Relaxed point defects in SbKNa2 (Fm-3m)

Each is one defect in a periodic cell, named by the atoms that it adds and removes. Nearby atoms may have rearranged, and its site needn't be the most stable one. Unless it was free, the lattice is the bulk crystal's, which may come from another functional.

Sb in place of one Na atom (K12Na23Sb13, charge +2), loosely relaxed in r2SCAN+rVV10:
48
Lattice="-7.6693 0 -7.6693 -7.6693 7.6693 0 7.6693 7.6693 -7.6693" pbc="T T T"
Na -1.95 5.737 -13.366
Na -1.983 9.587 -13.427
Na -5.731 13.437 -13.398
Sb -3.834 7.649 -11.484
K -0.032 7.635 -11.466
Sb -7.692 11.509 -11.48
K -3.89 11.467 -11.511
Na 1.9 5.736 -9.563
Na -5.795 5.796 -9.63
Na -1.871 5.806 -9.64
Na -9.557 9.527 -9.616
Na -1.945 9.528 -9.564
Na -5.754 9.566 -9.573
Na 1.939 9.559 -9.586
Na -1.989 13.382 -9.533
K -7.765 3.928 -7.774
Sb -7.644 0.121 -7.657
K -11.421 7.61 -7.716
Sb -0.026 7.644 -7.675
Sb -7.662 7.672 -7.677
K -3.848 7.682 -7.653
K -7.641 11.492 -7.663
Sb -3.781 11.528 -7.698
Sb 3.806 11.503 -7.661
Sb -3.978 3.705 -7.554
K 3.779 7.677 -7.627
K 0.017 11.466 -7.618
Sb -5.78 1.916 -5.798
Na -9.583 5.754 -5.802
Na -5.761 5.791 -5.763
Na -5.727 9.604 -5.769
Na 1.913 5.73 -5.738
Na -1.886 5.782 -5.694
Na -9.529 9.567 -5.729
Na -1.935 9.567 -5.74
Na 1.898 9.577 -5.743
Sb -7.607 3.772 -3.965
K -7.623 7.697 -3.876
K 0.02 7.688 -3.858
Sb 0.01 3.843 -3.843
K -3.76 3.858 -3.792
Sb -11.396 7.648 -3.791
Sb -3.847 7.659 -3.831
K -3.84 11.486 -3.848
Na -1.901 5.795 -1.977
Na -5.765 9.581 -1.971
Na -1.913 1.966 -1.924
Na -5.656 5.745 -1.922

Sb in place of one Na atom (K12Na23Sb13, charge -2), loosely relaxed in r2SCAN+rVV10:
48
Lattice="-7.6693 0 -7.6693 -7.6693 7.6693 0 7.6693 7.6693 -7.6693" pbc="T T T"
Sb -3.798 11.577 -15.214
Na -1.821 6.131 -13.452
Na -1.728 9.431 -13.522
Na -5.417 13.216 -13.048
K -3.77 3.89 -11.472
Sb -3.793 7.691 -11.461
K -3.677 11.203 -11.514
K -7.651 7.659 -11.439
Sb -7.595 11.493 -11.413
Sb -3.719 15.264 -11.389
Sb -0.098 11.623 -11.309
K 0.207 7.857 -11.174
Na -2.176 13.23 -9.674
Na -1.829 5.842 -9.633
Na -9.488 9.661 -9.556
Na -5.639 13.34 -9.585
Na -5.708 5.755 -9.504
Na -5.716 9.57 -9.493
Na -13.368 9.414 -9.372
Na -1.775 9.7 -9.354
Na 1.939 10.005 -9.435
Sb -3.621 4.012 -7.813
K 3.541 7.798 -7.707
K -7.589 3.583 -7.648
K 0.051 3.969 -7.607
Sb -7.552 7.676 -7.616
K -3.725 7.682 -7.617
Sb 0.018 7.716 -7.567
Sb -3.847 11.485 -7.572
K 0.056 12.134 -7.557
K -11.061 7.681 -7.537
Sb -6.525 0.185 -6.659
Na 1.823 9.678 -5.753
Na -1.803 2.118 -5.651
Na -9.468 5.651 -5.688
Na 1.98 5.802 -5.67
Na -5.683 9.623 -5.698
Na -1.803 9.71 -5.736
Na -5.654 5.827 -5.618
Na -2.042 5.646 -5.545
K -5.037 2.7 -5.079
K -7.703 7.701 -3.945
Sb 0.119 3.935 -3.837
Sb -3.766 7.779 -3.777
Na -2.291 2.376 -2.268
Na -2.049 5.605 -2.04
Na -5.612 5.93 -1.829
Sb -0.954 0.194 -0.809

Sb in place of one Na atom (K12Na23Sb13, charge +1, atomic moments summing to 0.5 μB), loosely relaxed in r2SCAN+rVV10:
48
Lattice="-7.6693 0 -7.6693 -7.6693 7.6693 0 7.6693 7.6693 -7.6693" pbc="T T T"
Na -5.778 13.514 -13.488
Na -2.001 9.607 -13.408
K -0.01 7.806 -11.6
Sb -3.867 7.643 -11.483
Sb -7.682 11.53 -11.513
K -3.911 11.522 -11.525
Sb -0.151 11.593 -11.432
Na -1.818 5.86 -9.696
Na -9.443 5.676 -9.554
Na -5.824 5.753 -9.594
Na 1.839 5.759 -9.59
Na -9.529 9.552 -9.635
Na -5.75 9.57 -9.572
Na -1.98 9.6 -9.586
Na 1.885 9.674 -9.645
Na -1.962 13.353 -9.502
K -11.355 7.503 -7.868
Sb 7.542 7.657 -7.75
Sb -7.644 7.641 -7.657
Sb -0.022 7.676 -7.694
K 3.756 7.699 -7.66
K -7.644 11.488 -7.665
Sb -3.876 11.515 -7.674
Sb 3.796 11.507 -7.666
Sb -3.813 3.731 -7.602
K -3.859 7.652 -7.65
K -0.029 11.49 -7.64
K -7.626 3.718 -7.547
Sb -5.332 1.787 -5.805
Na -9.559 5.726 -5.788
Na 5.702 5.757 -5.75
Na -1.953 9.597 -5.76
Na 1.88 9.591 -5.752
Na -5.791 5.711 -5.681
Na 1.907 5.716 -5.738
Na -1.864 5.781 -5.728
Na -9.512 9.566 -5.741
Na -5.737 9.564 -5.734
K 0.011 7.68 -3.857
Sb -3.753 0.062 -3.844
Sb 0.017 3.813 -3.825
Sb -3.82 7.65 -3.838
K -7.682 7.66 -3.831
K -3.85 11.486 -3.825
K -3.762 3.959 -3.729
Na -1.897 1.974 -1.9
Na -5.818 5.755 -1.926
Na -5.767 9.52 -1.907

Sb in place of one Na atom (K12Na23Sb13, charge -1, atomic moments summing to 0.5 μB), relaxed in r2SCAN+rVV10:
48
Lattice="-7.6693 0 -7.6693 -7.6693 7.6693 0 7.6693 7.6693 -7.6693" pbc="T T T"
Na -1.809 6.028 -13.381
Na -1.805 9.534 -13.41
Na -5.839 9.693 -13.408
Na -5.444 13.26 -13.023
K -3.772 3.874 -11.482
K -7.655 7.674 -11.492
Sb -3.776 7.715 -11.466
K -3.75 11.25 -11.455
Sb -7.604 11.521 -11.416
Sb -3.727 15.276 -11.372
Sb -0.098 11.619 -11.315
K 0.131 7.805 -11.105
Na -2.208 13.211 -9.657
Na -1.858 5.814 -9.609
Na -9.484 9.658 -9.569
Na -5.706 5.789 -9.55
Na -13.384 9.51 -9.463
Na -5.749 9.564 -9.469
Na -5.663 13.354 -9.536
Na 1.913 9.838 -9.39
Na -1.794 9.72 -9.321
Sb -3.658 3.992 -7.829
K -7.549 3.638 -7.619
Sb -11.471 3.912 -7.556
K 0.029 3.985 -7.6
K -11.198 7.687 -7.609
Sb -7.599 7.672 -7.637
K -3.689 7.69 -7.621
Sb 0.026 7.721 -7.561
K 3.599 7.763 -7.648
Sb -3.841 11.499 -7.561
K 0.13 12.146 -7.6
Sb -6.593 0.315 -6.533
Na -5.657 5.874 -5.758
Na -1.792 2.041 -5.716
Na -9.505 5.696 -5.687
Na 1.987 5.793 -5.667
Na -5.699 9.635 -5.72
Na -1.806 9.721 -5.738
Na -2.08 5.593 -5.507
K -4.934 2.777 -4.975
K -7.669 7.686 -3.939
Sb 0.119 3.911 -3.841
Sb -3.776 7.77 -3.794
Na -2.261 2.406 -2.301
Na -5.362 5.584 -2.197
Na -1.911 5.664 -1.963
Sb -0.913 0.199 -0.79

K in place of one Sb atom (K13Na24Sb11, charge -2, atomic moments summing to 0.7 μB), relaxed in r2SCAN+rVV10:
48
Lattice="-7.6693 0 -7.6693 -7.6693 7.6693 0 7.6693 7.6693 -7.6693" pbc="T T T"
Na -5.758 9.574 -13.404
Na -2.025 9.665 -13.301
Na -5.727 13.328 -13.333
Sb 3.828 7.667 -11.496
Sb -0.01 11.499 -11.501
Sb -3.951 7.657 -11.396
K 0.003 7.716 -11.408
Sb -7.657 11.42 -11.425
K -3.937 11.426 -11.393
Na -5.777 5.742 -9.575
Na -1.885 5.761 -9.594
Na 1.897 5.756 -9.565
Na -9.571 9.588 -9.59
Na -1.932 9.593 -9.554
Na 1.951 9.649 -9.636
Na -2.01 13.284 -9.589
Na -5.84 9.508 -9.488
Sb -3.738 3.919 -7.705
K -7.713 3.96 -7.673
K -11.432 7.67 -7.674
K -3.841 7.666 -7.673
Sb 0.032 7.719 -7.706
K 3.739 7.669 -7.659
K 7.648 7.674 -7.673
K 0.042 11.378 -7.67
K -7.676 11.5 -7.673
Sb 3.825 11.502 -7.669
Sb -7.726 7.622 -7.635
Sb -3.959 11.407 -7.629
Na -1.844 5.829 -5.859
Na -1.924 1.932 -5.776
Na -5.763 5.754 -5.789
Na 1.87 5.751 -5.756
Na -1.901 9.596 -5.775
Na -5.685 2.034 -5.724
Na -9.655 5.677 -5.703
Na -5.791 9.568 -5.749
Na -1.988 13.317 -5.685
Sb -3.737 7.679 -3.951
K -3.765 3.918 -3.947
Sb -0.033 3.913 -3.917
K -7.719 7.622 -3.936
K 3.825 3.832 -3.838
K -0.013 7.668 -3.836
Na -1.967 2.024 -2.008
Na 1.969 2.001 -2
Na -5.672 5.68 -2.044
Na -1.933 5.769 -1.938

K in place of one Sb atom (K13Na24Sb11, charge +3, atomic moments summing to 0.4 μB), relaxed in r2SCAN+rVV10:
48
Lattice="-7.6693 0 -7.6693 -7.6693 7.6693 0 7.6693 7.6693 -7.6693" pbc="T T T"
Na -2.144 9.842 -13.201
Na -9.77 13.207 -13.204
Na -5.506 13.202 -13.201
Sb -3.793 7.675 -11.546
Sb -7.662 11.533 -11.533
K -0.022 7.664 -11.298
K -4.001 11.353 -11.347
Na -2.142 13.202 -9.843
Na -9.528 5.807 -9.601
Na -5.73 5.795 -9.61
Na -9.543 9.606 -9.606
Na 1.94 9.614 -9.614
Na -1.933 5.732 -9.543
Na 1.858 5.74 -9.529
Na -5.798 9.534 -9.536
Na -1.931 9.528 -9.526
Sb -3.878 3.791 -7.666
K -7.647 4.035 -7.683
K -15.331 7.67 -7.672
K -11.289 7.685 -7.69
Sb -7.643 7.695 -7.699
K -3.834 7.669 -7.669
K -0.021 11.302 -7.662
K -7.668 11.503 -7.67
Sb -3.792 11.546 -7.675
Sb -0.022 7.641 -7.64
K 3.621 7.654 -7.649
Na -5.736 5.806 -5.815
Na -1.87 5.8 -5.804
Na -9.529 9.599 -5.811
Na -5.734 9.604 -5.797
Na -9.608 5.72 -5.731
Na 1.88 5.729 -5.736
Na -1.933 9.542 -5.731
Na 1.859 9.531 -5.739
Na -5.527 2.135 -5.496
K -3.666 3.984 -3.992
K -7.648 7.671 -4.045
Sb -3.833 0 -3.834
Sb -7.668 3.833 -3.835
Sb -0.004 3.803 -3.808
Sb -3.875 7.66 -3.796
K 0.002 7.668 -3.836
K -3.831 11.505 -3.838
Na -2.162 2.138 -2.133
Na 2.112 2.133 -2.147
Na -5.527 5.499 -2.139
Sb -3.836 3.836 0

K in place of one Sb atom (K13Na24Sb11, charge -1, atomic moments summing to 1.2 μB), relaxed in r2SCAN+rVV10:
48
Lattice="-7.6693 0 -7.6693 -7.6693 7.6693 0 7.6693 7.6693 -7.6693" pbc="T T T"
Na -5.759 9.577 -13.411
Na -2.027 5.657 -13.305
Na -2.033 9.676 -13.296
Na -5.695 13.341 -13.318
Sb 3.827 7.665 -11.497
Sb -0.008 11.503 -11.502
Sb -3.925 7.656 -11.416
K -0.009 7.702 -11.386
Sb -7.668 11.438 -11.432
K -3.934 11.425 -11.408
Na -2.031 13.306 -9.665
Na -1.918 5.746 -9.573
Na -5.782 5.752 -9.585
Na 1.9 5.761 -9.568
Na -9.565 9.587 -9.598
Na -1.928 9.59 -9.557
Na 1.947 9.642 -9.627
Na -5.83 9.505 -9.503
K -7.687 3.928 -7.672
Sb -3.771 3.905 -7.695
Sb -7.704 7.641 -7.654
K -11.414 7.664 -7.669
K -3.842 7.666 -7.672
Sb 0.013 7.693 -7.688
K 3.72 7.676 -7.662
K 7.646 7.675 -7.678
K 0.018 11.414 -7.674
K -7.673 11.497 -7.672
Sb 3.825 11.504 -7.669
Sb -3.923 11.43 -7.644
Na -1.93 1.925 -5.774
Na -5.766 5.767 -5.776
Na -1.86 5.819 -5.845
Na -5.773 9.567 -5.759
Na -1.901 9.576 -5.772
Na -5.668 2.019 -5.66
Na -9.639 5.687 -5.718
Na 1.881 5.753 -5.75
K -7.712 7.64 -3.95
K -3.769 3.92 -3.94
Sb -0.024 3.898 -3.909
Sb -3.762 7.672 -3.924
K -0.013 7.666 -3.838
K -3.843 11.496 -3.843
Na -2.007 2.016 -2.015
Na -5.658 5.67 -2.045
Na -5.654 9.671 -2.039
Na -1.936 5.77 -1.934

K in place of one Sb atom (K13Na24Sb11, charge -3, atomic moments summing to 0.4 μB), relaxed in r2SCAN+rVV10:
48
Lattice="-7.6693 0 -7.6693 -7.6693 7.6693 0 7.6693 7.6693 -7.6693" pbc="T T T"
Sb -3.844 11.512 -15.332
Na -5.743 9.566 -13.395
Na -1.994 9.644 -13.284
Na -9.627 13.326 -13.317
Na -5.777 13.343 -13.306
Sb 3.829 7.671 -11.485
Sb -0.011 11.504 -11.501
Sb -3.956 7.637 -11.379
Sb -7.64 11.391 -11.381
K -3.942 11.429 -11.389
K -0.021 7.716 -11.344
Na -5.786 5.728 -9.587
Na -1.91 5.731 -9.591
Na 1.914 5.756 -9.552
Na -9.588 9.559 -9.585
Na 1.987 9.671 -9.632
Na -1.977 13.295 -9.618
Na -5.829 9.477 -9.481
Na -1.933 9.632 -9.527
K -7.714 3.937 -7.695
Sb -3.748 3.913 -7.715
K -3.831 7.666 -7.672
Sb 0.06 7.729 -7.703
K 3.765 7.672 -7.663
K 7.612 7.68 -7.682
K 0.078 11.409 -7.67
K -7.671 11.492 -7.68
Sb -7.746 7.61 -7.638
K -11.459 7.66 -7.64
Sb -3.956 11.418 -7.629
Na -1.841 5.838 -5.874
Na -1.938 1.937 -5.783
Na -5.77 5.732 -5.806
Na -5.788 9.571 -5.751
Na -1.869 9.611 -5.78
Na -5.741 2.006 -5.702
Na -9.661 5.669 -5.7
Na 1.884 5.751 -5.749
K -3.778 3.932 -3.971
Sb -0.048 3.935 -3.952
K -7.731 7.636 -3.983
Sb -3.714 7.692 -3.984
K -0.017 7.668 -3.835
K -3.845 11.487 -3.845
Na -5.687 5.737 -2.06
Na -1.951 2.044 -2.034
Na -5.7 9.632 -2.032
Na -1.948 5.776 -1.941

Na in place of one Sb atom (K12Na25Sb11, charge -2, atomic moments summing to 0.6 μB), relaxed in r2SCAN+rVV10:
48
Lattice="-7.6693 0 -7.6693 -7.6693 7.6693 0 7.6693 7.6693 -7.6693" pbc="T T T"
Na -5.754 9.59 -13.391
Na -1.928 9.586 -13.409
Na -5.787 13.395 -13.429
Sb 3.827 7.666 -11.501
K -3.867 11.478 -11.459
Sb -0.011 11.5 -11.5
Sb -3.915 7.664 -11.42
K 0.02 7.692 -11.44
Sb -7.66 11.433 -11.432
Na -5.772 1.944 -9.566
Na -5.773 5.738 -9.578
Na -1.891 5.76 -9.6
Na -9.579 9.598 -9.594
Na -1.934 9.611 -9.572
Na 1.94 9.637 -9.628
Na -5.752 13.394 -9.585
Na -5.81 9.548 -9.523
Na -1.925 13.384 -9.521
K -0.011 3.835 -7.669
K -7.72 3.931 -7.673
Sb -3.748 3.918 -7.693
K -11.44 7.664 -7.673
K -3.843 7.668 -7.67
Sb 0.023 7.705 -7.699
K 3.746 7.673 -7.672
Na 7.64 7.668 -7.672
K 0.023 11.405 -7.668
Sb 3.826 11.498 -7.669
Sb -7.708 7.634 -7.645
Sb -3.945 11.418 -7.646
Na -5.777 1.948 -5.821
Na -1.934 1.936 -5.763
Na -5.764 5.725 -5.761
Na -1.877 5.799 -5.819
Na -1.914 9.608 -5.765
Na -1.919 13.391 -5.775
Na -9.635 5.701 -5.722
Na 1.889 5.747 -5.749
Na -5.789 9.579 -5.747
K -3.827 3.86 -3.881
Sb -0.027 3.905 -3.91
K -7.712 7.641 -3.903
Sb -3.776 7.672 -3.915
K 3.823 3.835 -3.835
K -0.009 7.67 -3.836
Na -1.901 1.941 -1.923
Na -5.779 5.748 -1.918
Na -1.933 5.745 -1.947

Na in place of one Sb atom (K12Na25Sb11, charge -4), relaxed in r2SCAN+rVV10:
48
Lattice="-7.6693 0 -7.6693 -7.6693 7.6693 0 7.6693 7.6693 -7.6693" pbc="T T T"
Na -5.789 13.461 -13.458
Na -1.901 5.812 -13.449
Na -1.865 9.504 -13.437
Na -5.718 9.62 -13.386
K -3.814 11.48 -11.465
Sb -3.976 7.637 -11.371
K 0.053 7.693 -11.391
Sb -7.624 11.42 -11.405
Na -5.809 5.7 -9.564
Na -1.89 5.764 -9.614
Na -9.558 9.581 -9.588
Na -1.905 9.631 -9.586
Na 1.948 9.687 -9.615
Na -5.701 13.394 -9.577
Na -5.793 9.538 -9.497
Na -1.856 13.468 -9.517
K -7.716 3.875 -7.677
Sb -3.734 3.918 -7.713
K -11.403 7.631 -7.666
K -3.834 7.669 -7.668
Sb 0.051 7.723 -7.706
K 3.737 7.709 -7.657
K -7.668 11.504 -7.672
K 0.047 11.464 -7.677
Sb 3.832 11.503 -7.668
Sb -7.716 7.613 -7.634
Sb -3.931 11.419 -7.625
Na -5.826 1.874 -5.831
Na -1.951 1.944 -5.762
Na -5.767 5.708 -5.752
Na -1.872 5.8 -5.844
Na 1.89 5.754 -5.751
Na -1.855 9.64 -5.78
Na -9.614 5.648 -5.729
Na -5.781 9.569 -5.726
Sb -3.69 7.699 -3.973
K -3.851 3.856 -3.878
Sb -0.045 3.917 -3.936
K -7.717 7.639 -3.944
Sb -3.835 0.004 -3.836
Sb -7.67 3.834 -3.835
K 0.001 7.669 -3.837
K -3.835 11.501 -3.835
Na -1.949 5.72 -1.954
Na -1.883 1.876 -1.88
Na -5.784 5.832 -1.908
Na -5.763 9.52 -1.892
Na -7.675 7.664 -0.014

Na in place of one Sb atom (K12Na25Sb11, charge -1, atomic moments summing to 0.3 μB), loosely relaxed in r2SCAN+rVV10:
48
Lattice="-7.6693 0 -7.6693 -7.6693 7.6693 0 7.6693 7.6693 -7.6693" pbc="T T T"
Na -5.737 9.564 -13.401
Na -1.915 9.639 -13.344
Na -5.809 13.295 -13.348
Sb -3.887 7.664 -11.454
Sb -0.009 11.503 -11.504
Sb -3.841 15.333 -11.503
K 0 7.688 -11.396
Sb -7.66 11.43 -11.433
K -3.879 11.458 -11.441
Na -1.915 5.737 -9.57
Na -5.773 5.751 -9.589
Na -9.584 9.595 -9.594
Na -1.939 9.598 -9.566
Na 1.952 9.642 -9.609
Na -1.888 13.288 -9.559
Na -5.746 13.386 -9.555
Na -5.804 9.552 -9.528
K -0.01 3.834 -7.671
Sb -3.774 3.895 -7.69
K -7.712 3.98 -7.677
K -11.496 7.691 -7.687
Sb -7.72 7.653 -7.663
K -3.841 7.669 -7.674
Sb 0.032 7.689 -7.683
K 3.806 7.651 -7.663
Na 7.637 7.666 -7.674
K 0.007 11.357 -7.658
Sb 3.83 11.501 -7.667
Sb -3.914 11.438 -7.649
Na -1.932 1.944 -5.777
Na -5.801 2.05 -5.773
Na -5.747 5.748 -5.782
Na 1.888 5.743 -5.752
Na -1.88 5.794 -5.817
Na -5.774 9.594 -5.769
Na -9.639 5.705 -5.732
Na -1.93 9.576 -5.736
Na -1.923 13.326 -5.717
K -3.813 3.883 -3.904
Sb -0.029 3.906 -3.908
K -7.684 7.645 -3.949
Sb -3.808 7.675 -3.885
K 3.82 3.834 -3.834
K -0.007 7.669 -3.837
Na -1.888 2.042 -2.013
Na -5.777 5.687 -1.992
Na 1.872 2.013 -1.946
Na -1.944 5.776 -1.944

Na in place of one Sb atom (K12Na25Sb11, charge -3, atomic moments summing to 0.3 μB), relaxed in r2SCAN+rVV10:
48
Lattice="-7.6693 0 -7.6693 -7.6693 7.6693 0 7.6693 7.6693 -7.6693" pbc="T T T"
Na -1.893 5.807 -13.43
Na -1.863 9.522 -13.397
Na -5.724 9.601 -13.384
Na -5.811 13.438 -13.425
K -3.836 11.484 -11.459
Sb -3.952 7.648 -11.374
K 0.049 7.694 -11.382
Sb -7.629 11.425 -11.411
Na -5.79 5.715 -9.575
Na -1.884 5.755 -9.607
Na -9.566 9.586 -9.593
Na -1.91 9.629 -9.588
Na 1.951 9.661 -9.614
Na -5.731 13.398 -9.563
Na -5.795 9.539 -9.5
Na -1.856 13.422 -9.539
K -7.715 3.884 -7.679
Sb -3.743 3.912 -7.702
K -11.438 7.647 -7.656
K -3.832 7.669 -7.67
Sb 0.043 7.722 -7.694
K 3.772 7.691 -7.675
K -7.668 11.503 -7.671
K 0.049 11.454 -7.672
Sb -7.708 7.616 -7.645
Sb -3.922 11.425 -7.636
Na -5.823 1.92 -5.805
Na -1.934 1.94 -5.772
Na -5.76 5.709 -5.752
Na -1.87 5.797 -5.841
Na -1.869 9.626 -5.771
Na -9.612 5.668 -5.728
Na 1.899 5.75 -5.745
Na -5.785 9.58 -5.737
K -7.715 7.64 -3.959
Sb -3.714 7.69 -3.968
K -3.832 3.854 -3.883
Sb -0.036 3.912 -3.93
Sb -3.834 0.001 -3.835
Sb -7.669 3.833 -3.835
K 0.001 7.669 -3.836
K -3.834 11.501 -3.836
Na -1.941 5.738 -1.959
Na -1.859 1.9 -1.92
Na -5.805 5.816 -1.943
Na -5.776 9.529 -1.906
Sb -3.836 3.835 -0.002
Na -7.669 7.664 -0.006

One Sb vacancy (K23Na46Sb22, charge +2, atomic moments summing to 0.2 μB), relaxed in r2SCAN+rVV10:
91
Lattice="-7.6693 11.5039 -3.8346 -11.5039 -7.6693 3.8346 7.6693 3.8346 11.5039" pbc="T T T"
Na -9.748 9.429 -1.78
Na -5.614 9.441 -1.784
K -15.234 3.833 -0.006
Sb -11.518 3.828 0.004
K -7.693 3.821 0
Sb -3.81 3.818 0.002
Sb -7.678 7.672 -0.03
K -11.562 7.596 0.073
K -3.78 7.598 0.055
Na -13.41 -1.897 1.898
Na -9.559 -1.89 1.908
Na -5.765 -1.93 1.944
Na -13.399 1.892 1.937
Na -9.579 1.918 1.925
Na -5.778 1.941 1.929
Na -9.595 5.723 1.941
Na -5.775 5.745 1.928
Na -1.905 5.747 1.948
Na -5.768 9.526 1.903
Na -9.609 9.569 1.93
Na -13.42 5.736 1.971
Na -2.051 2.059 2.068
Sb -7.685 -3.856 3.849
K -11.487 -3.734 3.836
Sb -11.497 -0.009 3.846
K -7.673 0.01 3.836
Sb -3.816 -0.004 3.81
Sb -15.369 3.822 3.818
K -11.498 3.811 3.834
Sb -7.665 3.836 3.842
Sb 0.007 3.814 3.824
Sb -11.504 7.674 3.845
K -7.688 7.666 3.834
Sb -3.847 7.656 3.835
K 0 7.669 3.835
K -3.901 11.429 3.764
K -0.007 -0.004 3.934
K -3.9 3.903 3.902
Na -2.065 13.277 5.593
Na -13.417 1.89 5.745
Na -5.719 1.891 5.732
Na -13.429 5.734 5.739
Na -9.584 5.73 5.719
Na -5.752 9.576 5.74
Na -1.944 9.563 5.724
Na -9.56 -1.894 5.78
Na -5.75 -1.905 5.764
Na -9.579 1.902 5.751
Na -1.92 1.941 5.784
Na 1.927 1.937 5.765
Na -5.785 5.779 5.771
Na -1.925 5.769 5.753
Na 1.912 5.78 5.759
Na -9.439 -5.606 5.908
K -7.604 3.767 7.602
K -11.495 7.674 7.571
K -7.603 -3.759 7.739
Sb -7.657 0.013 7.669
K -3.816 0.004 7.671
Sb 0.001 -0.003 7.659
Sb -3.84 3.835 7.662
Sb 3.865 3.848 7.685
Sb -11.511 3.856 7.68
K -0.007 3.859 7.67
Sb -7.687 7.674 7.694
K -3.831 7.659 7.669
Sb -0.007 7.678 7.659
K -0.017 11.404 7.667
Sb -3.819 11.526 7.655
Na -9.452 5.61 9.435
Na 1.917 1.937 9.531
Na -5.736 -1.857 9.602
Na -1.893 -1.897 9.577
Na -9.599 1.923 9.556
Na -5.729 1.926 9.576
Na -1.908 1.948 9.564
Na -5.726 5.729 9.576
Na -1.926 5.752 9.58
Na 1.895 5.779 9.567
Na -5.738 9.601 9.561
Na -1.945 9.56 9.596
Na 1.905 9.566 9.607
K -7.724 0.072 11.448
K 0.06 0.076 11.43
Sb -3.827 -0.002 11.535
K -3.811 3.849 11.505
Sb 0.014 3.844 11.501
K 3.73 3.837 11.51
Sb -7.696 3.852 11.503
Na -5.891 -1.772 13.288
Na -1.753 -1.759 13.285

One K vacancy (K22Na46Sb23, charge -1), relaxed in r2SCAN+rVV10:
91
Lattice="-7.6693 11.5039 -3.8346 -11.5039 -7.6693 3.8346 7.6693 3.8346 11.5039" pbc="T T T"
Na -9.586 9.586 -1.893
Na -5.756 9.592 -1.928
Sb -11.512 3.839 0.009
K -7.675 3.827 -0.001
Sb -3.836 3.833 0
K -15.343 3.875 0.041
K -11.55 7.674 0.047
Sb -7.667 7.671 0
K -3.828 7.675 -0.004
Na -13.414 -1.934 1.916
Na -9.594 -1.917 1.924
Na -5.745 -1.91 1.924
Na -13.408 1.919 1.909
Na -9.58 1.909 1.939
Na -5.757 1.893 1.922
Na -1.905 1.904 1.917
Na -9.598 5.746 1.901
Na -5.751 5.754 1.913
Na -1.906 5.762 1.904
Na -9.584 9.601 1.9
Na -5.762 9.597 1.925
Na -13.601 5.911 2.099
Sb -11.495 -7.664 3.845
Sb -7.67 -3.84 3.771
Sb -11.492 -0.008 3.842
Sb -3.841 -0.016 3.845
K 0.052 0.051 3.832
Sb -15.333 3.769 3.834
Sb -7.665 3.829 3.834
K -3.831 3.826 3.826
Sb -0.068 3.835 3.834
K -11.543 3.875 3.838
Sb -11.434 7.668 3.834
K -7.674 7.668 3.837
Sb -3.836 7.667 3.83
K -3.828 11.557 3.783
K -11.46 -3.837 3.88
K -7.668 -0.053 3.885
Na 2.128 2.136 5.542
Na 2.115 5.571 5.558
Na -13.611 5.961 5.552
Na -9.602 1.92 5.743
Na -5.751 1.904 5.736
Na -5.744 9.603 5.732
Na -1.916 9.589 5.739
Na -13.404 1.925 5.773
Na -1.924 1.888 5.759
Na -9.593 5.743 5.761
Na -5.75 5.742 5.753
Na -1.91 5.753 5.753
Na -1.904 13.414 5.753
Na -9.383 -5.551 5.94
Na -9.398 -2.11 5.952
Na -5.957 -2.138 5.967
K 0.043 3.83 7.618
K -11.542 7.661 7.628
K -3.88 -0.052 7.665
K -11.462 -0.041 7.668
Sb 0.009 0.012 7.655
Sb -7.669 0.062 7.671
Sb -11.511 3.846 7.665
K -7.672 3.828 7.678
Sb -3.836 3.829 7.665
Sb 3.839 3.838 7.735
Sb -7.666 7.669 7.669
K -3.83 7.673 7.669
Sb 0.003 7.661 7.662
Sb -3.836 11.504 7.671
K -0.006 11.502 7.671
Na -5.936 -2.104 9.404
Na -1.923 -1.908 9.595
Na -9.595 1.901 9.593
Na -5.744 1.902 9.594
Na -1.915 1.913 9.56
Na 1.912 1.909 9.578
Na -1.908 5.742 9.573
Na -9.587 5.762 9.588
Na -5.756 5.763 9.597
Na 1.909 5.753 9.58
Na -5.754 9.583 9.594
Na -1.926 9.59 9.6
Na 1.918 9.583 9.582
K -7.67 -0.042 11.467
Sb -3.841 -0.009 11.49
K -0.006 0.003 11.504
Sb -7.668 3.832 11.503
K -3.824 3.833 11.502
Sb 0.004 3.833 11.497
K 3.846 3.835 11.5
Na -5.731 -1.912 13.412
Na -1.932 -1.929 13.429
